Relaxed surfaces of BiLa7O12 (P3m1)

Miller indices refer to the conventional cell with roughly a = 7.9 Å, c = 6.2 Å. A slab's termination, or an adsorbate's site, needn't be the most stable one. Unless it was free, the lattice is the bulk crystal's, which may come from another functional.

A (11-20) slab (3 Bi, 21 La and 36 O atoms), relaxed in r2SCAN+rVV10:
60
Lattice="6.0666 0 0 0 13.5835 0 0 0 27.5351" pbc="T T F"
O 3.828 8.011 7.691
O 2.196 5.721 7.879
La 4.501 5.983 7.926
La 1.487 8.102 7.972
O 0.32 10.001 8.312
O 5.855 6.95 9.605
Bi 1.765 4.422 9.672
O 3.983 4.519 9.655
La 4.579 9.217 9.747
O 2.31 2.331 9.834
O 2.222 8.937 9.9
La 1.4 11.346 9.875
O 3.683 11.383 9.892
La 4.656 2.084 10.028
O 6.004 0.082 10.279
O 2.121 5.495 11.567
O 6.057 10.096 11.591
La 4.664 5.611 11.728
La 1.459 1.12 11.821
O 3.826 1.092 11.818
O 5.811 3.26 11.803
La 1.532 7.907 11.797
La 4.567 12.405 11.784
O 3.952 7.818 11.869
O 2.098 12.421 11.977
O 5.956 0.212 13.768
La 4.559 2.257 13.768
O 2.113 2.379 13.768
La 1.544 4.568 13.768
O 3.9 4.699 13.768
O 0.156 6.687 13.768
O 2.126 9.014 13.768
La 4.636 8.991 13.768
O 3.833 11.18 13.768
Bi 1.606 11.293 13.768
O 2.098 12.421 15.558
La 1.459 1.12 15.714
O 3.826 1.092 15.717
O 5.811 3.26 15.732
O 3.952 7.818 15.666
La 1.532 7.907 15.738
La 4.664 5.611 15.807
La 4.567 12.405 15.752
O 6.057 10.096 15.944
O 2.121 5.495 15.968
O 6.004 0.082 17.256
La 4.656 2.084 17.507
O 2.222 8.937 17.635
O 3.683 11.383 17.643
O 2.31 2.331 17.701
La 1.4 11.346 17.66
La 4.579 9.217 17.788
Bi 1.765 4.422 17.863
O 3.983 4.519 17.88
O 5.855 6.95 17.93
O 0.32 10.001 19.223
La 4.501 5.983 19.609
La 1.487 8.102 19.563
O 2.196 5.721 19.656
O 3.828 8.011 19.844

A (10-10) slab (4 Bi, 28 La and 48 O atoms), relaxed in r2SCAN+rVV10 with the first 36 atoms held:
80
Lattice="9.915 0 0 2.4912 9.5969 0 0 0 29.2235" pbc="T T F"
La 2.457 0.008 12.428
O 6.986 0.475 12.383
La 5.578 2.422 12.428
O 10.191 2.954 12.383
La 8.661 4.807 12.428
O 3.274 5.273 12.383
La 11.781 7.22 12.428
O 6.48 7.753 12.383
O 4.401 0.719 13.631
La 9.014 1.165 13.553
O 7.535 3.077 13.553
La 2.224 3.533 13.556
O 10.604 5.518 13.631
La 5.302 5.963 13.553
O 3.823 7.875 13.553
La 8.427 8.332 13.556
O 1.405 1.182 14.612
O 4.706 3.736 14.612
O 7.608 5.981 14.612
O 10.909 8.534 14.612
Bi 4.091 1.12 15.817
La 7.119 3.614 15.803
O 1.744 4.155 15.817
Bi 10.295 5.918 15.817
La 3.407 8.413 15.803
O 7.947 8.953 15.817
O 8.589 1.715 15.892
O 4.877 6.513 15.892
O 5.898 1.877 16.909
La 0.676 2.335 16.947
O 9.107 4.359 16.909
La 3.773 4.731 16.947
O 2.186 6.676 16.909
La 6.879 7.134 16.947
O 5.395 9.158 16.909
La 9.976 9.53 16.947
O 4.776 3.619 8.529
O 7.704 5.884 8.529
Bi 3.294 8.559 8.759
O 9.364 0.712 8.958
La 4.262 1.435 9.124
Bi 6.96 3.82 9.118
La 9.946 5.833 9.124
O 1.622 4.197 9.174
O 7.937 9.081 9.174
O 2.294 0.2 9.768
O 4.463 7.048 9.805
O 11.636 7.427 9.768
La 3.649 4.902 10.037
La 6.745 7.297 10.037
O 6.269 1.92 10.215
La 0.704 2.265 10.202
O 8.973 4.011 10.215
La 10.037 9.484 10.202
O 6.232 4.761 11.023
O 3.313 2.373 11.295
O 9.277 6.987 11.295
O 2.498 9.588 11.733
O 9.884 0.04 17.84
O 3.098 2.646 18.237
O 6.203 4.799 18.154
O 9.067 7.263 18.237
La 2.405 0.059 19.18
O 3.404 5.606 19.151
La 11.745 7.284 19.18
O 6.125 7.71 19.151
La 5.612 2.281 19.348
La 8.789 4.738 19.348
O 7.232 0.218 19.351
O 10.378 2.651 19.351
La 2.397 3.788 20.244
La 8.138 8.229 20.244
O 4.345 0.553 20.29
La 9.051 1.117 20.313
O 7.651 2.927 20.252
O 10.779 5.531 20.29
La 5.499 5.708 20.306
O 3.092 8.82 20.496
O 4.56 3.712 20.898
O 7.667 6.116 20.898

A (10-10) slab (6 Bi, 42 La and 72 O atoms), relaxed in r2SCAN+rVV10 with the first 46 atoms held:
120
Lattice="9.915 0 0 2.4912 9.5969 0 0 0 36.0152" pbc="T T F"
O 4.401 0.719 13.631
O 10.604 5.518 13.631
O 1.405 1.182 14.612
O 4.706 3.736 14.612
O 7.608 5.981 14.612
O 10.909 8.534 14.612
Bi 4.091 1.12 15.817
La 7.119 3.614 15.803
O 1.744 4.155 15.817
Bi 10.295 5.918 15.817
La 3.407 8.413 15.803
O 7.947 8.953 15.817
O 8.589 1.715 15.892
O 4.877 6.513 15.892
O 5.898 1.877 16.909
La 0.676 2.335 16.947
O 9.107 4.359 16.909
La 3.773 4.731 16.947
O 2.186 6.676 16.909
La 6.879 7.134 16.947
O 5.395 9.158 16.909
La 9.976 9.53 16.947
O 6.236 4.756 18.08
O 2.524 9.555 18.08
O 3.055 2.459 18.226
O 9.258 7.258 18.226
La 2.476 0.023 19.219
O 7.09 0.555 19.174
La 5.559 2.407 19.219
O 10.087 2.874 19.174
La 8.679 4.821 19.219
O 3.378 5.354 19.174
La 11.762 7.206 19.219
O 6.376 7.672 19.174
O 4.433 0.678 20.344
La 9.038 1.134 20.348
La 2.201 3.564 20.344
O 10.636 5.476 20.344
La 5.326 5.933 20.348
La 8.404 8.362 20.344
O 7.503 3.118 20.423
O 3.791 7.917 20.423
O 1.604 1.337 21.403
O 4.506 3.582 21.403
O 7.807 6.135 21.403
O 10.709 8.38 21.403
O 4.791 3.537 8.515
O 7.779 5.848 8.515
Bi 3.289 8.565 8.651
O 9.346 0.736 8.992
La 4.261 1.403 9.14
Bi 6.974 3.802 9.113
La 9.978 5.825 9.14
O 1.635 4.167 9.152
O 7.962 9.062 9.152
O 4.563 6.919 9.304
O 2.267 0.101 9.776
O 11.739 7.428 9.776
La 3.674 4.918 9.966
La 6.723 7.277 9.966
O 6.294 1.886 10.232
La 0.721 2.262 10.203
O 8.999 3.979 10.232
La 10.036 9.467 10.203
O 6.226 4.768 10.962
O 3.325 2.336 11.274
O 9.309 6.966 11.274
O 2.504 9.58 11.787
O 3.276 5.363 12.301
O 6.392 7.773 12.301
La 2.374 0.035 12.418
O 6.994 0.381 12.433
La 5.591 2.368 12.416
O 10.28 2.923 12.433
La 8.709 4.781 12.416
La 11.776 7.308 12.418
O 7.5 3.122 13.543
La 2.268 3.588 13.546
La 5.286 5.984 13.549
La 8.363 8.303 13.546
La 8.999 1.184 13.599
O 3.859 7.829 13.594
La 4.014 1.219 22.569
O 8.565 1.748 22.601
Bi 7.259 3.526 22.616
O 1.763 4.13 22.65
La 10.242 5.986 22.639
O 4.851 6.544 22.601
Bi 3.457 8.255 22.616
O 7.971 8.922 22.666
O 5.999 2.037 23.677
La 0.715 2.303 23.712
La 3.794 4.685 23.712
La 6.897 7.141 23.737
O 5.215 9.101 23.677
La 9.964 9.514 23.737
O 9.089 4.206 23.795
O 2.34 6.654 23.795
O 3.076 2.432 24.592
O 9.305 7.197 24.92
O 9.654 0.016 25.024
O 6.254 5.054 25.024
O 6.73 0.517 25.915
O 6.503 8.011 25.915
La 2.418 0.081 25.955
La 5.517 2.478 25.955
O 10.392 2.543 26.165
La 8.737 4.662 26.173
O 3.621 4.976 26.165
La 1.986 7.11 26.173
La 8.753 1.012 27.019
La 5.515 6.178 27.02
O 7.458 2.94 27.089
La 2.263 3.483 27.139
O 10.781 5.289 27.068
O 3.974 7.916 27.089
La 8.579 8.135 27.092
O 3.729 1.588 27.256
O 7.678 6.13 27.69
O 10.747 8.503 27.689

A (11-20) slab (5 Bi, 35 La and 60 O atoms), relaxed in r2SCAN+rVV10 with the first 30 atoms held:
100
Lattice="6.0666 0 0 0 13.5835 0 0 0 35.3775" pbc="T T F"
O 5.991 3.323 15.602
La 1.497 1.139 15.716
La 4.633 5.658 15.731
La 1.497 7.93 15.74
O 3.899 7.886 15.662
O 2.124 12.412 15.66
La 4.633 12.45 15.725
O 3.899 1.094 15.794
O 2.124 5.621 15.796
O 5.991 10.115 15.854
O 0.053 0 17.689
O 2.124 2.342 17.689
La 4.633 2.267 17.689
Bi 1.618 4.528 17.689
O 3.847 4.528 17.689
O 5.991 6.937 17.689
O 2.177 9.056 17.689
La 4.594 9.056 17.689
La 1.497 11.306 17.689
O 3.899 11.395 17.689
O 5.991 10.115 19.523
O 3.899 1.094 19.584
O 2.124 5.621 19.582
La 4.633 5.658 19.647
La 1.497 7.93 19.638
La 1.497 1.139 19.661
O 3.899 7.886 19.715
O 2.124 12.412 19.717
La 4.633 12.45 19.652
O 5.991 3.323 19.776
O 3.805 8.028 7.696
O 2.189 5.735 7.894
La 4.486 5.996 7.927
La 1.468 8.116 7.98
O 0.301 10.02 8.312
O 5.84 6.975 9.598
Bi 1.772 4.417 9.679
O 3.992 4.519 9.653
La 4.557 9.232 9.741
O 2.344 2.327 9.881
O 2.197 8.972 9.905
La 1.388 11.37 9.867
O 3.672 11.41 9.871
La 4.687 2.096 10.064
O 6.029 0.082 10.293
O 2.107 5.516 11.542
O 6 10.137 11.613
La 4.657 5.637 11.727
La 1.496 1.119 11.837
O 5.863 3.25 11.825
La 1.52 7.918 11.8
La 4.564 12.394 11.765
O 3.867 1.085 11.856
O 3.926 7.836 11.856
O 2.1 12.413 11.975
La 1.517 4.539 13.75
O 3.898 4.666 13.715
O 0.102 6.736 13.717
La 4.624 9.042 13.744
O 2.116 9.078 13.74
O 2.167 2.336 13.802
La 4.592 2.263 13.817
Bi 1.605 11.319 13.797
O 3.835 11.257 13.81
O 6.008 0.181 13.876
O 6.008 0.181 21.501
O 2.167 2.336 21.575
La 4.592 2.263 21.56
La 1.517 4.539 21.628
La 4.624 9.042 21.634
O 2.116 9.078 21.638
Bi 1.605 11.319 21.581
O 3.835 11.257 21.568
O 3.898 4.666 21.662
O 0.102 6.736 21.66
O 2.1 12.413 23.403
La 1.496 1.119 23.541
O 3.867 1.085 23.521
O 3.926 7.836 23.521
O 5.863 3.25 23.552
La 1.52 7.918 23.577
La 4.564 12.394 23.613
La 4.657 5.637 23.65
O 2.107 5.516 23.836
O 6 10.137 23.765
O 6.029 0.082 25.085
La 4.687 2.096 25.313
O 2.344 2.327 25.496
O 2.197 8.972 25.472
La 1.388 11.37 25.511
O 3.672 11.41 25.506
La 4.557 9.232 25.636
Bi 1.772 4.417 25.699
O 3.992 4.519 25.725
O 5.84 6.975 25.779
O 0.301 10.02 27.065
La 1.468 8.116 27.397
O 2.189 5.735 27.484
La 4.486 5.996 27.451
O 3.805 8.028 27.682
